Relaxed surfaces of Sc2O3 (R-3c)

Miller indices refer to the conventional cell with roughly a = 5.3 Å, c = 14.3 Å. A slab's termination, or an adsorbate's site, needn't be the most stable one. Unless it was free, the lattice is the bulk crystal's, which may come from another functional.

A (0001) slab with NH3 added as an adsorbate (3 H, 1 N, 48 O and 32 Sc atoms), relaxed in r2SCAN with the first 24 atoms held:
84
Lattice="5.3327 9.2364 0 -5.3327 9.2364 0 0 0 23.7394" pbc="T T F"
Sc -2.655 13.784 6.437
Sc 2.678 13.784 6.436
O 1.687 6.061 7.034
O 1.687 15.298 7.033
O -0.851 4.667 7.059
O -0.808 7.538 7.073
O -3.446 9.312 7.103
O 1.886 9.312 7.104
O -0.986 10.829 7.119
O 4.347 10.829 7.119
O -3.517 12.246 7.12
O 1.816 12.246 7.121
O -0.851 13.903 7.059
O -0.808 16.774 7.073
Sc -5.314 9.231 7.665
Sc 0.019 9.232 7.666
Sc -2.643 7.635 7.763
Sc 2.69 7.634 7.763
Sc -0.011 3.086 7.98
Sc -0.011 12.322 7.98
Sc -0.014 6.111 8.328
Sc -2.64 10.776 8.323
Sc 2.693 10.776 8.323
Sc -0.014 15.347 8.328
O 0.754 1.496 9.338
O -4.342 7.816 9.299
O 0.988 7.816 9.295
O -1.673 9.064 9.297
O 3.662 9.064 9.298
O 0.753 10.732 9.336
O -1.9 6.277 9.366
O 3.435 6.276 9.363
O -1.61 3.057 9.454
O 0.789 4.466 9.457
O -1.609 12.299 9.452
O 0.789 13.703 9.453
Sc -2.66 13.807 10.281
Sc 2.675 13.8 10.27
Sc -0.017 9.256 10.577
Sc 5.32 9.251 10.586
Sc -2.675 7.684 10.666
Sc 2.664 7.684 10.66
Sc -0.022 3.123 10.961
Sc -0.036 12.36 10.955
O -1.085 4.644 11.767
O -3.465 12.455 11.774
O 1.85 12.466 11.778
O -1.07 13.877 11.785
O -0.785 1.419 11.879
O -3.44 6.21 11.922
O 1.892 6.197 11.891
O -1.02 7.867 11.947
O 4.314 7.866 11.949
O 1.651 9.107 11.945
O -0.788 10.655 11.883
O -3.678 9.113 11.96
Sc -0.037 6.151 12.88
Sc -2.692 10.819 12.945
Sc 2.661 10.818 12.91
Sc -0.048 15.402 12.927
Sc -2.67 13.842 13.248
Sc 2.65 13.841 13.236
Sc -0.039 0.08 13.505
Sc -0.046 9.289 13.475
Sc -2.707 7.69 13.582
Sc 2.626 7.7 13.57
O 0.825 4.679 14.041
O 0.757 7.604 14.139
O 3.485 12.266 14.144
O 0.837 13.928 14.129
O -1.706 15.339 14.125
O -1.691 6.082 14.154
O -1.876 9.378 14.181
O 3.447 9.39 14.171
O -4.374 10.876 14.242
O 0.958 10.857 14.209
O -1.835 12.267 14.187
O 0.763 16.861 14.153
Sc -0.06 3.193 14.838
Sc -0.027 12.379 14.788
H -1.091 5.333 15.859
N -0.624 4.703 16.536
H 0.157 5.239 16.903
H -1.267 4.544 17.303

A (0001) slab with NH3 added as an adsorbate (3 H, 1 N, 48 O and 32 Sc atoms), relaxed in r2SCAN with the first 24 atoms held:
84
Lattice="5.3327 9.2364 0 -5.3327 9.2364 0 0 0 23.7394" pbc="T T F"
Sc -2.655 13.784 6.437
Sc 2.678 13.784 6.436
O 1.687 6.061 7.034
O 1.687 15.298 7.033
O -0.851 4.667 7.059
O -0.808 7.538 7.073
O -3.446 9.312 7.103
O 1.886 9.312 7.104
O -0.986 10.829 7.119
O 4.347 10.829 7.119
O -3.517 12.246 7.12
O 1.816 12.246 7.121
O -0.851 13.903 7.059
O -0.808 16.774 7.073
Sc -5.314 9.231 7.665
Sc 0.019 9.232 7.666
Sc -2.643 7.635 7.763
Sc 2.69 7.634 7.763
Sc -0.011 3.086 7.98
Sc -0.011 12.322 7.98
Sc -0.014 6.111 8.328
Sc -2.64 10.776 8.323
Sc 2.693 10.776 8.323
Sc -0.014 15.347 8.328
O 0.754 1.495 9.336
O -4.343 7.815 9.298
O 0.988 7.816 9.295
O -1.672 9.063 9.298
O 3.663 9.064 9.297
O 0.753 10.733 9.338
O -1.902 6.276 9.366
O 3.434 6.275 9.361
O -1.61 3.058 9.455
O 0.789 4.466 9.457
O -1.609 12.298 9.45
O 0.788 13.703 9.455
Sc -2.658 13.806 10.28
Sc 2.673 13.802 10.277
Sc -0.017 9.254 10.579
Sc 5.32 9.253 10.585
Sc -2.675 7.682 10.665
Sc 2.663 7.683 10.659
Sc -0.024 3.124 10.962
Sc -0.034 12.358 10.955
O -1.085 4.644 11.77
O -3.464 12.452 11.772
O 1.849 12.465 11.784
O -1.072 13.874 11.787
O -0.784 1.419 11.882
O -3.438 6.207 11.92
O 1.892 6.198 11.893
O -1.019 7.866 11.948
O 4.315 7.867 11.948
O 1.654 9.107 11.947
O -0.787 10.654 11.885
O -3.677 9.112 11.958
Sc -0.039 6.15 12.889
Sc -2.689 10.818 12.943
Sc 2.663 10.819 12.917
Sc -0.048 15.399 12.925
Sc 2.657 4.605 13.248
Sc 2.654 13.84 13.247
Sc -0.038 0.075 13.502
Sc -0.043 9.291 13.479
Sc -2.706 7.692 13.58
Sc 2.628 7.7 13.568
O 0.821 4.678 14.047
O 0.758 7.605 14.141
O 0.836 13.927 14.129
O -1.706 15.337 14.124
O -1.691 6.088 14.161
O -1.874 9.379 14.181
O 3.449 9.389 14.173
O -4.37 10.865 14.242
O 0.959 10.859 14.215
O -1.84 12.267 14.19
O 3.487 12.266 14.157
O 0.763 16.857 14.15
Sc -0.052 3.18 14.841
Sc -0.03 12.38 14.79
H -1 5.329 15.891
N -0.526 4.695 16.557
H 0.289 5.209 16.871
H -1.137 4.572 17.354

A (0001) slab (48 O and 32 Sc atoms), relaxed in r2SCAN with the first 24 atoms held:
80
Lattice="5.3327 9.2364 0 -5.3327 9.2364 0 0 0 23.7394" pbc="T T F"
Sc -2.655 13.784 6.437
Sc 2.678 13.784 6.436
O 1.687 6.061 7.034
O 1.687 15.298 7.033
O -0.851 4.667 7.059
O -0.808 7.538 7.073
O -3.446 9.312 7.103
O 1.886 9.312 7.104
O -0.986 10.829 7.119
O 4.347 10.829 7.119
O -3.517 12.246 7.12
O 1.816 12.246 7.121
O -0.851 13.903 7.059
O -0.808 16.774 7.073
Sc -5.314 9.231 7.665
Sc 0.019 9.232 7.666
Sc -2.643 7.635 7.763
Sc 2.69 7.634 7.763
Sc -0.011 3.086 7.98
Sc -0.011 12.322 7.98
Sc -0.014 6.111 8.328
Sc -2.64 10.776 8.323
Sc 2.693 10.776 8.323
Sc -0.014 15.347 8.328
O 0.754 1.496 9.336
O -4.343 7.816 9.296
O 0.989 7.815 9.296
O -1.671 9.063 9.297
O 3.662 9.062 9.296
O 0.754 10.732 9.336
O -1.899 6.275 9.366
O 3.433 6.274 9.366
O -1.611 3.061 9.455
O 0.79 4.465 9.457
O -1.611 12.298 9.454
O 0.791 13.702 9.456
Sc -2.659 13.805 10.288
Sc 2.675 13.805 10.288
Sc -0.014 9.252 10.578
Sc 5.318 9.251 10.577
Sc -2.672 7.68 10.665
Sc 2.66 7.679 10.665
Sc -0.027 3.124 10.955
Sc -0.028 12.361 10.955
O 1.856 3.227 11.786
O -1.076 4.632 11.789
O 1.856 12.464 11.787
O -1.076 13.869 11.789
O -0.787 1.419 11.877
O -3.441 6.198 11.908
O 1.892 6.197 11.908
O -1.016 7.868 11.947
O 4.316 7.867 11.946
O -3.677 9.115 11.947
O 1.656 9.113 11.947
O -0.786 10.656 11.878
Sc -0.046 6.153 12.92
Sc -2.673 10.819 12.916
Sc 2.66 10.819 12.915
Sc -0.047 15.391 12.92
Sc 2.657 4.607 13.262
Sc 2.657 13.844 13.263
Sc -0.044 9.295 13.48
Sc 5.288 9.296 13.48
Sc -2.706 7.699 13.577
Sc 2.626 7.698 13.577
O 0.829 4.683 14.123
O -1.702 6.1 14.124
O 0.76 7.618 14.141
O 0.83 13.92 14.122
O -1.701 15.337 14.124
O 0.759 16.855 14.14
O -1.879 9.392 14.172
O 3.453 9.392 14.17
O -4.375 10.869 14.209
O 0.959 10.868 14.21
O -1.837 12.263 14.184
O 3.497 12.262 14.185
Sc -0.032 3.145 14.81
Sc -0.033 12.382 14.806
